Relaxed structures from a DFT study of CH3CHCH adsorbed on Al/Co-terminated CoAl(110)

They can include metastable forms and reference structures, such as a clean host or a free molecule. Learned potentials proposed many of the starting structures, and made any amorphous part.

A slab (Al32C3Co32H5), relaxed in rev-vdW-DF2 with the first 32 atoms held:
72
Lattice="9.8332 0 0 -3.2777 9.2708 0 0 0 22.5" pbc="T T F"
Al 0 0 6
Co 2.458 0 6
Al 4.917 0 6
Co 7.375 0 6
Co -0.819 2.318 6
Al 1.639 2.318 6
Co 4.097 2.318 6
Al 6.555 2.318 6
Al -1.639 4.635 6
Co 0.819 4.635 6
Al 3.278 4.635 6
Co 5.736 4.635 6
Co -2.458 6.953 6
Al 0 6.953 6
Co 2.458 6.953 6
Al 4.917 6.953 6
Co 0.819 1.159 8.007
Al 3.278 1.159 8.007
Co 5.736 1.159 8.007
Al 8.194 1.159 8.007
Al 0 3.477 8.007
Co 2.458 3.477 8.007
Al 4.917 3.477 8.007
Co 7.375 3.477 8.007
Co -0.819 5.794 8.007
Al 1.639 5.794 8.007
Co 4.097 5.794 8.007
Al 6.555 5.794 8.007
Al -1.639 8.112 8.007
Co 0.819 8.112 8.007
Al 3.278 8.112 8.007
Co 5.736 8.112 8.007
Al 0.001 0.002 10.02
Co 2.454 0.012 9.997
Al 4.917 0.004 9.999
Co -0.81 2.319 10.001
Al 1.641 2.32 10.03
Co 4.096 2.323 10.001
Al 6.57 2.307 10.016
Al -1.639 4.637 10.003
Co 0.821 4.626 9.993
Al 3.272 4.637 10.025
Co 5.72 4.639 10.009
Al -0.014 6.963 10.014
Co 2.467 6.951 10.004
Co 7.365 6.955 9.997
Co 4.105 9.259 9.996
Al 4.912 6.942 10.056
Co 5.724 1.122 11.929
Co 7.414 3.496 11.93
Co -0.852 5.785 11.934
Co 0.824 8.159 11.924
Co 0.818 1.163 11.953
Co 2.488 3.559 12.037
Al 1.552 5.857 12.045
Co 5.747 8.131 11.955
Al 3.273 1.194 12.145
Al 8.18 1.172 12.134
Al 5.003 3.42 12.077
Co 4.04 5.711 12.097
Al 6.539 5.796 12.118
Al -1.624 8.113 12.133
Al 3.281 8.09 12.127
Al 0.029 3.49 12.162
C 3.563 4.28 13.489
H 4.321 3.695 14.077
C 3.376 5.578 14.074
H 2.332 5.914 14.222
H 5.3 5.745 15.062
C 4.263 6.088 15.189
H 4.273 7.188 15.222
H 3.892 5.729 16.165

A slab (Al32C3Co32H5), relaxed in rev-vdW-DF2 with the first 32 atoms held:
72
Lattice="9.8332 0 0 -3.2777 9.2708 0 0 0 22.5" pbc="T T F"
Al 0 0 6
Co 2.458 0 6
Al 4.917 0 6
Co 7.375 0 6
Co -0.819 2.318 6
Al 1.639 2.318 6
Co 4.097 2.318 6
Al 6.555 2.318 6
Al -1.639 4.635 6
Co 0.819 4.635 6
Al 3.278 4.635 6
Co 5.736 4.635 6
Co -2.458 6.953 6
Al 0 6.953 6
Co 2.458 6.953 6
Al 4.917 6.953 6
Co 0.819 1.159 8.007
Al 3.278 1.159 8.007
Co 5.736 1.159 8.007
Al 8.194 1.159 8.007
Al 0 3.477 8.007
Co 2.458 3.477 8.007
Al 4.917 3.477 8.007
Co 7.375 3.477 8.007
Co -0.819 5.794 8.007
Al 1.639 5.794 8.007
Co 4.097 5.794 8.007
Al 6.555 5.794 8.007
Al -1.639 8.112 8.007
Co 0.819 8.112 8.007
Al 3.278 8.112 8.007
Co 5.736 8.112 8.007
Al 9.83 0.002 9.996
Al 1.627 2.327 10.021
Co 4.106 2.311 10.012
Al 6.553 2.313 10.042
Co 9.004 2.322 9.996
Al -1.638 4.64 10.014
Co 0.815 4.646 9.998
Al 3.277 4.637 9.997
Co 5.742 4.627 9.997
Al 4.931 6.944 10.022
Co -2.449 6.954 9.999
Al 0.005 6.962 10.039
Co 2.464 6.963 10.006
Co -0.823 9.266 9.997
Al 1.631 9.269 10.003
Co 4.079 9.264 10.018
Co 0.765 1.143 11.934
Co 2.459 3.532 11.932
Co 7.385 3.506 11.948
Co 4.078 5.749 11.927
Co 5.776 8.148 11.924
Co 5.643 1.108 12.024
Co -0.831 5.791 11.954
Co 0.86 8.254 12.019
Al 3.158 1.227 12.09
Al 8.159 1.166 12.108
Al 0.012 3.475 12.136
Al 4.918 3.466 12.137
Al 1.62 5.844 12.122
Al 6.533 5.818 12.133
Al 3.379 8.03 12.159
Al -1.609 8.119 12.158
C 1.965 8.986 13.446
H 5.422 0.921 13.624
C 2.494 8.412 14.583
H 2.232 7.37 14.802
H 6.841 0.873 15.312
C 3.327 9.111 15.609
H 4.275 8.571 15.772
H 2.805 9.137 16.58

A slab (Al32C3Co32H5), relaxed in rev-vdW-DF2 with the first 32 atoms held:
72
Lattice="9.8332 0 0 -3.2777 9.2708 0 0 0 22.5" pbc="T T F"
Al 0 0 6
Co 2.458 0 6
Al 4.917 0 6
Co 7.375 0 6
Co -0.819 2.318 6
Al 1.639 2.318 6
Co 4.097 2.318 6
Al 6.555 2.318 6
Al -1.639 4.635 6
Co 0.819 4.635 6
Al 3.278 4.635 6
Co 5.736 4.635 6
Co -2.458 6.953 6
Al 0 6.953 6
Co 2.458 6.953 6
Al 4.917 6.953 6
Co 0.819 1.159 8.007
Al 3.278 1.159 8.007
Co 5.736 1.159 8.007
Al 8.194 1.159 8.007
Al 0 3.477 8.007
Co 2.458 3.477 8.007
Al 4.917 3.477 8.007
Co 7.375 3.477 8.007
Co -0.819 5.794 8.007
Al 1.639 5.794 8.007
Co 4.097 5.794 8.007
Al 6.555 5.794 8.007
Al -1.639 8.112 8.007
Co 0.819 8.112 8.007
Al 3.278 8.112 8.007
Co 5.736 8.112 8.007
Co 7.374 0.005 9.995
Al 1.651 2.308 10.011
Co 4.106 2.312 9.992
Al 6.559 2.318 10.038
Co 9.004 2.32 10.004
Al -1.633 4.64 10.024
Co 0.817 4.644 9.999
Al 3.284 4.633 9.994
Co 5.76 4.638 10.033
Al 0 6.946 10.044
Co 7.376 6.929 10.023
Co 2.453 6.955 9.992
Al 4.909 6.958 10.019
Al -3.274 9.266 9.995
Co -0.811 9.263 9.992
Al 1.643 9.269 10.015
Co 0.828 1.115 11.926
Co 5.733 1.137 11.95
Co 2.501 3.482 11.924
Co 4.058 5.763 11.92
Co 0.843 8.126 11.95
Co 5.757 8.152 11.923
Co 7.484 3.487 12.037
Al 3.275 1.16 12.137
Al 8.203 1.155 12.132
Al 0.111 3.403 12.06
Al 4.928 3.463 12.098
Co -0.763 5.697 12.077
Al 1.65 5.79 12.13
Al -1.621 8.092 12.082
Al 3.305 8.095 12.133
Al 6.432 5.869 12.193
C 7.734 4.95 13.405
H 7.665 3.808 13.714
C -1.153 5.628 14.207
H -1.382 6.661 14.496
H 0.024 3.909 14.849
C -0.226 4.933 15.171
H 0.716 5.487 15.299
H -0.704 4.868 16.165

A slab (Al32C3Co32H5), relaxed in rev-vdW-DF2 with the first 32 atoms held:
72
Lattice="9.8332 0 0 -3.2777 9.2708 0 0 0 22.5" pbc="T T F"
Al 0 0 6
Co 2.458 0 6
Al 4.917 0 6
Co 7.375 0 6
Co -0.819 2.318 6
Al 1.639 2.318 6
Co 4.097 2.318 6
Al 6.555 2.318 6
Al -1.639 4.635 6
Co 0.819 4.635 6
Al 3.278 4.635 6
Co 5.736 4.635 6
Co -2.458 6.953 6
Al 0 6.953 6
Co 2.458 6.953 6
Al 4.917 6.953 6
Co 0.819 1.159 8.007
Al 3.278 1.159 8.007
Co 5.736 1.159 8.007
Al 8.194 1.159 8.007
Al 0 3.477 8.007
Co 2.458 3.477 8.007
Al 4.917 3.477 8.007
Co 7.375 3.477 8.007
Co -0.819 5.794 8.007
Al 1.639 5.794 8.007
Co 4.097 5.794 8.007
Al 6.555 5.794 8.007
Al -1.639 8.112 8.007
Co 0.819 8.112 8.007
Al 3.278 8.112 8.007
Co 5.736 8.112 8.007
Al 4.917 0.004 10.04
Co 7.365 0.008 10.011
Co -0.816 2.322 9.997
Al 1.643 2.317 10
Co 4.115 2.324 10.017
Al 6.564 2.322 10.002
Co 0.811 4.635 10
Al 3.265 4.644 10.021
Co 5.731 4.626 10.004
Al 8.19 4.627 10.038
Co -2.454 6.943 9.997
Al -0.001 6.948 10.016
Co 2.451 6.962 9.997
Al 4.915 6.952 9.998
Al -3.267 9.262 10.02
Co -0.811 9.266 9.997
Co 0.87 1.172 11.934
Co 2.426 3.446 11.93
Co 4.114 5.833 11.927
Co 0.809 8.086 11.949
Co 5.734 8.061 11.931
Co 5.818 1.217 12.02
Co 7.333 3.338 12.022
Co -0.811 5.795 11.954
Al 8.307 1.094 12.094
Al 3.31 1.155 12.112
Al 6.569 5.748 12.113
Al 1.659 5.774 12.135
Al -1.652 8.111 12.136
Al 3.277 8.125 12.136
Al -0.028 3.468 12.156
Al 4.827 3.55 12.169
C 6.272 2.57 13.464
H 6.024 1.347 13.594
C 5.856 3.047 14.686
H 7.007 4.87 14.717
H 5.206 2.407 15.299
C 6.273 4.327 15.33
H 5.405 4.981 15.521
H 6.735 4.12 16.311

A slab (Al32C3Co32H5), relaxed in rev-vdW-DF2 with the first 32 atoms held:
72
Lattice="9.8332 0 0 -3.2777 9.2708 0 0 0 22.5" pbc="T T F"
Al 0 0 6
Co 2.458 0 6
Al 4.917 0 6
Co 7.375 0 6
Co -0.819 2.318 6
Al 1.639 2.318 6
Co 4.097 2.318 6
Al 6.555 2.318 6
Al -1.639 4.635 6
Co 0.819 4.635 6
Al 3.278 4.635 6
Co 5.736 4.635 6
Co -2.458 6.953 6
Al 0 6.953 6
Co 2.458 6.953 6
Al 4.917 6.953 6
Co 0.819 1.159 8.007
Al 3.278 1.159 8.007
Co 5.736 1.159 8.007
Al 8.194 1.159 8.007
Al 0 3.477 8.007
Co 2.458 3.477 8.007
Al 4.917 3.477 8.007
Co 7.375 3.477 8.007
Co -0.819 5.794 8.007
Al 1.639 5.794 8.007
Co 4.097 5.794 8.007
Al 6.555 5.794 8.007
Al -1.639 8.112 8.007
Co 0.819 8.112 8.007
Al 3.278 8.112 8.007
Co 5.736 8.112 8.007
Al 0.003 -0.001 10.04
Co 2.455 0.016 9.999
Al 4.918 0 10.005
Co 7.393 0 10.016
Co -0.815 2.305 10.008
Al 1.644 2.324 10.024
Co 4.094 2.319 9.996
Al 6.55 2.321 10.013
Co 0.823 4.635 9.991
Al 3.278 4.633 10.011
Co 5.731 4.637 9.995
Al 8.193 4.632 10.007
Co 2.46 6.948 9.99
Al 4.913 6.95 10.036
Al 0.003 6.952 10.016
Co 7.359 6.956 10.013
Co 5.732 1.141 11.924
Co 2.474 3.491 11.943
Co 7.388 3.475 11.928
Co -0.817 5.765 11.934
Co 4.082 5.762 11.944
Co 0.85 8.117 11.934
Co 0.85 1.104 12.024
Co 5.775 8.104 12.034
Al 0.011 3.462 12.09
Al 4.933 3.457 12.139
Al 1.629 5.795 12.141
Al 6.556 5.769 12.125
Al -1.563 8.079 12.078
Al 3.282 8.099 12.087
Al 3.289 1.16 12.151
Al 8.162 1.175 12.151
H 6.191 8.069 13.62
C -0.043 0.978 13.712
C 5.729 9.123 13.951
H -0.069 1.761 14.488
H 3.781 8.829 14.878
C 4.846 8.918 15.158
H 5.115 7.993 15.692
H 8.217 0.499 15.848
